Relaxed surfaces of ScNi3Ru3P4 (P-6m2)

Miller indices refer to the conventional cell with roughly a = 6.9 Å, c = 3.5 Å. A slab's termination, or an adsorbate's site, needn't be the most stable one. Unless it was free, the lattice is the bulk crystal's, which may come from another functional.

A (10-11) slab (9 Ni, 12 P, 9 Ru and 3 Sc atoms), relaxed in RPBE with the first 21 atoms held:
33
Lattice="6.9579 0 0 3.4789 6.9681 0 0 0 23.6598" pbc="T T F"
Sc 6.958 6.722 6.409
P 6.958 4.016 6.657
Ni 6.958 0.238 6.817
Ru 4.973 5.015 7.281
Ru 8.943 5.015 7.281
Ni 1.291 2.4 7.698
Ni 5.667 2.4 7.698
P 3.479 3.374 8.014
P 1.556 0.134 8.288
P 5.402 0.134 8.288
Ru 3.479 1.24 8.908
Sc 6.958 5.272 9.226
Ni 3.479 5.691 9.469
P 6.958 2.459 9.616
Ru 2.06 3.365 10.142
Ru 4.898 3.365 10.142
Ni 1.32 0.7 10.618
Ni 5.638 0.7 10.618
P 3.479 1.778 11.244
P 5.021 5.361 11.301
P 8.895 5.361 11.301
Ru 6.958 6.455 11.96
Sc 6.958 3.486 12.246
Ni 3.479 3.981 12.476
P 6.958 0.756 12.819
Ru 2.084 1.691 13.144
Ru 4.874 1.691 13.144
Ni 4.793 5.972 13.464
Ni 9.123 5.972 13.464
P 1.869 3.726 14.235
P 5.089 3.726 14.235
P 3.479 0.158 14.289
Ru 6.958 4.903 14.647

A (10-11) slab with C added as an adsorbate (1 C, 9 Ni, 12 P, 9 Ru and 3 Sc atoms), relaxed in RPBE with the first 20 atoms held:
34
Lattice="6.9579 0 0 3.4789 6.9681 0 0 0 23.6598" pbc="T T F"
Ru 6.958 4.904 6.513
P 3.479 0.157 6.884
P 1.872 3.725 6.923
P 5.086 3.725 6.923
Ni 4.796 5.974 7.699
Ni 9.12 5.974 7.699
Ru 2.084 1.692 8.022
Ru 4.874 1.692 8.022
P 6.958 0.76 8.347
Ni 3.479 3.983 8.683
Sc 6.958 3.515 8.908
Ru 6.958 6.45 9.226
P 3.479 1.778 9.916
P 5.021 5.361 9.859
P 8.895 5.361 9.859
Ni 1.32 0.7 10.542
Ni 5.638 0.7 10.542
Ru 2.06 3.365 11.018
Ru 4.898 3.365 11.018
P 6.958 2.459 11.544
Ni 3.479 5.698 11.753
Sc 6.958 5.163 11.937
Ru 3.479 1.247 12.348
P 1.54 0.175 12.881
P 5.418 0.176 12.881
P 3.48 3.519 13.043
Ni 1.295 2.549 13.471
Ni 5.663 2.549 13.472
Ru 4.858 5.161 14.2
Ru 9.059 5.16 14.199
Ni 6.958 0.442 14.452
P 6.958 4.097 14.643
Sc 6.958 6.821 14.786
C 3.479 5.785 15.399

A (10-11) slab with C added as an adsorbate (1 C, 9 Ni, 12 P, 9 Ru and 3 Sc atoms), relaxed in RPBE with the first 20 atoms held:
34
Lattice="6.9579 0 0 3.4789 6.9681 0 0 0 23.6598" pbc="T T F"
Ru 6.958 4.904 6.513
P 3.479 0.157 6.884
P 1.872 3.725 6.923
P 5.086 3.725 6.923
Ni 4.796 5.974 7.699
Ni 9.12 5.974 7.699
Ru 2.084 1.692 8.022
Ru 4.874 1.692 8.022
P 6.958 0.76 8.347
Ni 3.479 3.983 8.683
Sc 6.958 3.515 8.908
Ru 6.958 6.45 9.226
P 3.479 1.778 9.916
P 5.021 5.361 9.859
P 8.895 5.361 9.859
Ni 1.32 0.7 10.542
Ni 5.638 0.7 10.542
Ru 2.06 3.365 11.018
Ru 4.898 3.365 11.018
P 6.958 2.459 11.544
Ni 3.493 5.711 11.696
Sc 6.992 5.24 11.905
Ru 3.478 1.197 12.277
P 1.51 0.141 12.769
P 5.387 0.104 12.938
P 3.455 3.368 13.106
Ni 1.306 2.363 13.451
Ni 5.683 2.355 13.461
Ru 8.92 5.005 13.903
Ru 4.946 4.979 13.984
Ni 7.026 0.305 14.467
P 6.99 3.981 14.459
Sc 6.863 6.81 14.853
C 4.734 6.213 15.357

A (10-11) slab (9 Ni, 12 P, 9 Ru and 3 Sc atoms), relaxed in RPBE with the first 20 atoms held:
33
Lattice="6.9579 0 0 3.4789 6.9681 0 0 0 23.6598" pbc="T T F"
Ru 6.958 4.904 6.513
P 3.479 0.157 6.884
P 1.872 3.725 6.923
P 5.086 3.725 6.923
Ni 4.796 5.974 7.699
Ni 9.12 5.974 7.699
Ru 2.084 1.692 8.022
Ru 4.874 1.692 8.022
P 6.958 0.76 8.347
Ni 3.479 3.983 8.683
Sc 6.958 3.515 8.908
Ru 6.958 6.45 9.226
P 3.479 1.778 9.916
P 5.021 5.361 9.859
P 8.895 5.361 9.859
Ni 1.32 0.7 10.542
Ni 5.638 0.7 10.542
Ru 2.06 3.365 11.018
Ru 4.898 3.365 11.018
P 6.958 2.459 11.544
Ni 3.479 5.73 11.64
Sc 6.958 5.223 11.886
Ru 3.479 1.188 12.234
P 1.553 0.098 12.854
P 5.405 0.098 12.854
P 3.479 3.301 13.16
Ni 1.294 2.346 13.459
Ni 5.664 2.346 13.459
Ru 4.97 4.961 13.83
Ru 8.946 4.961 13.829
Ni 6.958 0.17 14.331
P 6.958 3.977 14.468
Sc 6.958 6.671 14.717

A (10-11) slab with O added as an adsorbate (9 Ni, 1 O, 12 P, 9 Ru and 3 Sc atoms), relaxed in RPBE with the first 20 atoms held:
34
Lattice="6.9579 0 0 3.4789 6.9681 0 0 0 23.6598" pbc="T T F"
Ru 6.958 4.904 6.513
P 3.479 0.157 6.884
P 1.872 3.725 6.923
P 5.086 3.725 6.923
Ni 4.796 5.974 7.699
Ni 9.12 5.974 7.699
Ru 2.084 1.692 8.022
Ru 4.874 1.692 8.022
P 6.958 0.76 8.347
Ni 3.479 3.983 8.683
Sc 6.958 3.515 8.908
Ru 6.958 6.45 9.226
P 3.479 1.778 9.916
P 5.021 5.361 9.859
P 8.895 5.361 9.859
Ni 1.32 0.7 10.542
Ni 5.638 0.7 10.542
Ru 2.06 3.365 11.018
Ru 4.898 3.365 11.018
P 6.958 2.459 11.544
Ni 3.463 5.705 11.631
Sc 6.993 5.236 11.92
Ru 3.491 1.171 12.238
P 1.513 0.076 12.727
P 5.393 0.081 12.989
P 3.485 3.315 13.113
Ni 1.301 2.306 13.426
Ni 5.67 2.353 13.454
Ru 8.924 4.918 13.83
Ru 4.946 4.961 13.883
Ni 7.053 0.199 14.394
P 6.972 3.946 14.448
Sc 6.723 6.771 14.872
O 4.98 6.338 15.548

A (10-11) slab with O added as an adsorbate (9 Ni, 1 O, 12 P, 9 Ru and 3 Sc atoms), relaxed in RPBE with the first 20 atoms held:
34
Lattice="6.9579 0 0 3.4789 6.9681 0 0 0 23.6598" pbc="T T F"
Ru 6.958 4.904 6.513
P 3.479 0.157 6.884
P 1.872 3.725 6.923
P 5.086 3.725 6.923
Ni 4.796 5.974 7.699
Ni 9.12 5.974 7.699
Ru 2.084 1.692 8.022
Ru 4.874 1.692 8.022
P 6.958 0.76 8.347
Ni 3.479 3.983 8.683
Sc 6.958 3.515 8.908
Ru 6.958 6.45 9.226
P 3.479 1.778 9.916
P 5.021 5.361 9.859
P 8.895 5.361 9.859
Ni 1.32 0.7 10.542
Ni 5.638 0.7 10.542
Ru 2.06 3.365 11.018
Ru 4.898 3.365 11.018
P 6.958 2.459 11.544
Ni 3.479 5.691 11.611
Sc 6.958 5.194 11.87
Ru 3.479 1.188 12.256
P 5.054 6.953 12.826
P 8.862 6.953 12.826
Ni 1.256 2.236 13.443
Ni 5.702 2.236 13.443
Ru 4.915 4.797 13.788
Ru 9 4.797 13.788
P 3.479 2.808 14.033
Ni 6.958 0.038 14.261
P 6.958 3.993 14.384
Sc 6.958 6.878 14.768
O 3.479 1.855 15.386

A (10-11) slab with O added as an adsorbate (9 Ni, 1 O, 12 P, 9 Ru and 3 Sc atoms), relaxed in RPBE with the first 20 atoms held:
34
Lattice="6.9579 0 0 3.4789 6.9681 0 0 0 23.6598" pbc="T T F"
Ru 6.958 4.904 6.513
P 3.479 0.157 6.884
P 1.872 3.725 6.923
P 5.086 3.725 6.923
Ni 4.796 5.974 7.699
Ni 9.12 5.974 7.699
Ru 2.084 1.692 8.022
Ru 4.874 1.692 8.022
P 6.958 0.76 8.347
Ni 3.479 3.983 8.683
Sc 6.958 3.515 8.908
Ru 6.958 6.45 9.226
P 3.479 1.778 9.916
P 5.021 5.361 9.859
P 8.895 5.361 9.859
Ni 1.32 0.7 10.542
Ni 5.638 0.7 10.542
Ru 2.06 3.365 11.018
Ru 4.898 3.365 11.018
P 6.958 2.459 11.544
Ni 3.385 5.724 11.613
Sc 7.067 5.262 11.954
Ru 3.485 1.157 12.236
P 1.507 0.041 12.732
P 5.399 0.09 13.085
P 3.41 3.28 13.107
Ni 1.276 2.372 13.418
Ni 5.676 2.307 13.467
Ru 4.943 4.88 13.659
Ru 8.968 4.939 13.927
Ni 0.196 0.216 14.48
P 6.925 4.046 14.463
Sc 6.478 6.856 15.016
O 1.492 0.396 15.909
